Relaxed crystal structures

HgPtSe (F-43m), relaxed in r2SCAN+rVV10:
{"group": "F-43m", "cell": {"a": 6.327}, "sites": [["Hg", "4a", 0, 0, 0], ["Se", "4b", 0.5, 0.5, 0.5], ["Pt", "4c", 0.25, 0.25, 0.25]]}

Hg2PoSe (I-42d), relaxed in r2SCAN+rVV10:
{"group": "I-42d", "cell": {"a": 6.447, "c": 12.788}, "sites": [["Po", "4a", 0, 0, 0], ["Se", "4b", 0, 0, 0.5], ["Hg", "8d", 0.2799, 0.25, 0.125]]}

Hg2PoSe (Cmmm), relaxed in r2SCAN+rVV10:
{"group": "Cmmm", "cell": {"a": 11.531, "b": 10.665, "c": 4.563}, "sites": [["Po", "4g", 0.1825, 0, 0], ["Hg", "4h", 0.331, 0, 0.5], ["Hg", "4i", 0, 0.1947, 0], ["Se", "4j", 0, 0.3222, 0.5]]}

Hg2PoSe (P2/m), relaxed in r2SCAN+rVV10:
{"group": "P2/m", "cell": {"a": 7.222, "b": 4.421, "c": 7.919, "beta": 91.96}, "sites": [["Hg", "2m", 0.0793, 0, 0.2801], ["Po", "2m", 0.735, 0, 0.0991], ["Se", "2n", 0.2426, 0.5, 0.403], ["Hg", "2n", 0.5673, 0.5, 0.2663]]}

Hg2PoSe (Pmmn), relaxed in r2SCAN+rVV10:
{"group": "Pmmn", "origin": 2, "cell": {"a": 4.74, "b": 6.546, "c": 8.357}, "sites": [["Hg", "2a", 0.25, 0.25, 0.0613], ["Po", "2a", 0.25, 0.25, 0.407], ["Hg", "2b", 0.25, 0.75, 0.393], ["Se", "2b", 0.25, 0.75, 0.0765]]}

BiHgSe (P-3m1), relaxed in r2SCAN+rVV10:
{"group": "P-3m1", "cell": {"a": 4.39, "c": 11.618}, "sites": [["Hg", "2d", "1/3", "2/3", 0.1051], ["Se", "2d", "1/3", "2/3", 0.8363], ["Bi", "2d", "1/3", "2/3", 0.428]]}

Hg9Po4Se5 (I-4m2), relaxed in r2SCAN+rVV10:
{"group": "I-4m2", "cell": {"a": 13.597, "c": 6.386}, "sites": [["Hg", "2a", 0, 0, 0], ["Hg", "8g", 0.3198, 0.3198, 0], ["Hg", "8i", 0.342, 0, 0.9916], ["Po", "8i", 0.1734, 0, 0.2575], ["Se", "8h", 0.1627, 0.6627, 0.25], ["Se", "2d", 0, 0.5, 0.75]]}
